Relaxed structures: Fm-3m Ag(111) on Pnma GdGaO3(100)

11 cells of Ag(111) on 2 of GdGaO3(100), with [2-31] along [010]; the film is strained by +3.4% and −2.4% in the plane and −0.2% along its normal. The learned potential PET-MAD placed the film on the substrate, for up to three pairs of terminations. DFT then relaxed up to 6 Å on each side of the interface, with the rest of the substrate held and the rest of the film rigid, and the same atoms of each slab alone.

The interface (Ag55Ga28Gd28O84), relaxed in r2SCAN+rVV10:
195
Lattice="0 7.5784 0 -10.5705 0 0 0 0 43.2" pbc="T T F"
O -7.02 0.148 6.689
O -1.735 0.148 6.689
O -7.021 3.644 6.686
O -1.736 3.644 6.686
O -10.012 1.896 7.299
O -4.726 1.896 7.299
Gd -7.769 5.686 7.317
Gd -2.484 5.686 7.317
Ga -5.401 0.13 7.654
Ga -0.116 0.13 7.654
Ga -5.403 3.662 7.652
Ga -0.117 3.662 7.652
O -5.602 5.684 7.65
O -0.316 5.684 7.65
Gd -7.876 1.897 7.777
Gd -2.591 1.897 7.777
O -9.004 4.185 8.619
O -3.719 4.185 8.619
O -9.005 7.183 8.618
O -3.719 7.183 8.618
O -6.291 0.395 9.321
O -1.006 0.395 9.321
O -6.295 3.39 9.318
O -1.009 3.39 9.318
Gd -10.424 5.684 9.934
Gd -5.139 5.684 9.934
O -8.491 1.895 10.089
O -3.206 1.895 10.089
Ga -7.94 0.022 10.288
Ga -2.655 0.022 10.288
Ga -7.94 3.769 10.288
Ga -2.655 3.769 10.288
O -7.388 5.684 10.417
O -2.103 5.684 10.417
Gd -5.368 1.895 10.701
Gd -0.083 1.895 10.701
O -9.503 4.203 11.423
O -4.218 4.203 11.423
O -9.502 7.164 11.424
O -4.216 7.164 11.424
O -6.88 0.392 11.96
O -1.595 0.392 11.96
O -6.88 3.397 11.96
O -1.595 3.397 11.96
Gd -8.016 5.684 12.717
Gd -2.731 5.684 12.717
O -10.043 1.895 12.899
O -4.758 1.895 12.899
Ga -5.285 0 13.065
Ga 0 0 13.065
Ga -5.285 3.789 13.065
Ga 0 3.789 13.065
O -5.813 5.684 13.231
O -0.527 5.684 13.231
Gd -7.84 1.895 13.413
Gd -2.554 1.895 13.413
O -8.975 4.181 14.171
O -3.69 4.181 14.171
O -8.975 7.186 14.171
O -3.69 7.186 14.171
O -6.333 0.392 14.725
O -1.048 0.392 14.725
O -6.333 3.397 14.725
O -1.048 3.397 14.725
Gd -10.482 5.684 15.482
Gd -5.197 5.684 15.482
O -8.455 1.895 15.664
O -3.17 1.895 15.664
Ga -7.928 0 15.83
Ga -2.643 0 15.83
Ga -7.928 3.789 15.83
Ga -2.643 3.789 15.83
O -7.4 5.684 15.995
O -2.115 5.684 15.995
Gd -5.374 1.895 16.177
Gd -0.088 1.895 16.177
O -9.523 4.181 16.935
O -4.238 4.181 16.935
O -9.523 7.186 16.935
O -4.238 7.186 16.935
O -6.88 0.392 17.489
O -1.595 0.392 17.489
O -6.88 3.397 17.489
O -1.595 3.397 17.489
Gd -8.016 5.684 18.246
Gd -2.731 5.684 18.246
O -10.043 1.895 18.428
O -4.758 1.895 18.428
Ga -5.285 0 18.594
Ga 0 0 18.594
Ga -5.285 3.789 18.594
Ga 0 3.789 18.594
O -5.813 5.684 18.76
O -0.527 5.684 18.76
Gd -7.84 1.895 18.942
Gd -2.554 1.895 18.942
O -8.975 4.181 19.699
O -3.69 4.181 19.699
O -8.975 7.186 19.699
O -3.69 7.186 19.699
O -6.344 0.392 20.255
O -1.057 0.392 20.252
O -6.342 3.396 20.256
O -1.056 3.402 20.253
Gd -10.489 5.684 20.979
Gd -5.201 5.684 20.985
O -8.436 1.897 21.241
O -3.148 1.896 21.238
Ga -7.918 3.8 21.371
Ga -2.636 3.799 21.367
Ga -7.921 7.568 21.368
Ga -2.637 7.57 21.366
O -2.119 5.685 21.548
O -7.4 5.684 21.55
Gd -5.394 1.891 21.739
Gd -0.11 1.9 21.732
O -9.537 4.175 22.407
O -4.259 4.155 22.395
O -9.543 7.201 22.393
O -4.263 7.214 22.395
O -6.866 0.378 23.075
O -1.571 0.384 23.059
O -6.867 3.407 23.076
O -1.569 3.415 23.063
Gd -7.983 5.685 23.838
Gd -2.719 5.682 23.827
O -10.203 1.903 24.017
O -4.911 1.894 24.034
Ga -10.497 7.487 24.049
Ga -10.496 3.896 24.067
Ga -5.204 3.867 24.067
Ga -5.214 7.488 24.074
O -5.806 5.673 24.322
O -0.556 5.697 24.373
Gd -7.998 1.892 24.46
Gd -2.689 1.893 24.458
O -3.568 3.973 25.03
O -8.891 7.388 25.044
O -3.586 7.377 25.03
O -8.897 4.011 25.083
Ag -10.494 3.214 27.142
Ag -6.628 7.399 27.142
Ag -9.501 0.478 27.23
Ag -4.757 1.881 27.228
Ag -2.752 3.892 27.213
Ag -5.684 4.659 27.159
Ag -8.521 5.249 27.217
Ag -0.844 5.984 27.159
Ag -3.724 6.725 27.227
Ag -1.751 1.162 27.28
Ag -7.494 2.53 27.34
Ag -3.429 0.818 29.548
Ag -9.217 2.178 29.538
Ag -1.517 2.891 29.546
Ag -4.406 3.568 29.522
Ag -10.16 4.921 29.5
Ag -2.483 5.633 29.501
Ag -5.349 6.313 29.495
Ag -8.231 6.986 29.516
Ag -0.534 0.077 29.553
Ag -6.304 1.455 29.598
Ag -7.27 4.26 29.562
Ag -5.053 0.44 31.864
Ag -7.936 1.129 31.864
Ag -0.248 1.818 31.864
Ag -3.131 2.507 31.864
Ag -6.014 3.196 31.864
Ag -8.897 3.885 31.864
Ag -1.209 4.574 31.864
Ag -4.092 5.263 31.864
Ag -6.975 5.952 31.864
Ag -9.857 6.641 31.864
Ag -2.17 7.33 31.864
Ag -6.684 0.043 34.194
Ag -9.567 0.732 34.194
Ag -1.879 1.421 34.194
Ag -4.762 2.109 34.194
Ag -7.645 2.798 34.194
Ag -10.528 3.487 34.194
Ag -2.84 4.176 34.194
Ag -5.723 4.865 34.194
Ag -8.606 5.554 34.194
Ag -0.918 6.243 34.194
Ag -3.801 6.932 34.194
Ag -0.629 0.327 36.544
Ag -3.511 1.016 36.544
Ag -6.394 1.705 36.544
Ag -9.277 2.394 36.544
Ag -1.589 3.083 36.544
Ag -4.472 3.772 36.544
Ag -7.355 4.461 36.544
Ag -10.238 5.15 36.544
Ag -2.55 5.839 36.544
Ag -5.433 6.528 36.544
Ag -8.316 7.217 36.544

The strained slab of Fm-3m Ag(111) alone (Ag55), relaxed in r2SCAN+rVV10:
55
Lattice="0 7.5784 0 -10.5705 0 0 0 0 22.4" pbc="T T F"
Ag -9.516 0.519 6.52
Ag -1.827 1.206 6.523
Ag -4.712 1.893 6.52
Ag -7.596 2.584 6.519
Ag -10.478 3.275 6.522
Ag -2.789 3.959 6.52
Ag -5.674 4.649 6.519
Ag -8.56 5.342 6.52
Ag -0.873 6.032 6.52
Ag -3.748 6.713 6.522
Ag -6.633 7.404 6.522
Ag -0.57 0.114 8.868
Ag -3.454 0.799 8.867
Ag -6.334 1.493 8.867
Ag -9.219 2.182 8.868
Ag -1.533 2.869 8.871
Ag -4.412 3.559 8.868
Ag -7.295 4.248 8.867
Ag -10.179 4.937 8.869
Ag -2.489 5.624 8.871
Ag -5.375 6.312 8.868
Ag -8.255 7.004 8.869
Ag -5.084 0.404 11.202
Ag -7.967 1.093 11.202
Ag -0.279 1.782 11.202
Ag -3.162 2.471 11.202
Ag -6.045 3.16 11.202
Ag -8.928 3.849 11.202
Ag -1.24 4.538 11.202
Ag -4.123 5.227 11.202
Ag -7.006 5.916 11.202
Ag -9.889 6.605 11.202
Ag -2.201 7.294 11.202
Ag -6.715 0.007 13.532
Ag -9.598 0.696 13.532
Ag -1.911 1.385 13.532
Ag -4.793 2.073 13.532
Ag -7.676 2.762 13.532
Ag -10.559 3.451 13.532
Ag -2.872 4.14 13.532
Ag -5.754 4.829 13.532
Ag -8.637 5.518 13.532
Ag -0.95 6.207 13.532
Ag -3.832 6.896 13.532
Ag -0.66 0.291 15.881
Ag -3.543 0.98 15.881
Ag -6.426 1.669 15.881
Ag -9.308 2.358 15.881
Ag -1.621 3.047 15.881
Ag -4.504 3.736 15.881
Ag -7.386 4.425 15.881
Ag -10.269 5.114 15.881
Ag -2.582 5.803 15.881
Ag -5.465 6.492 15.881
Ag -8.347 7.181 15.881
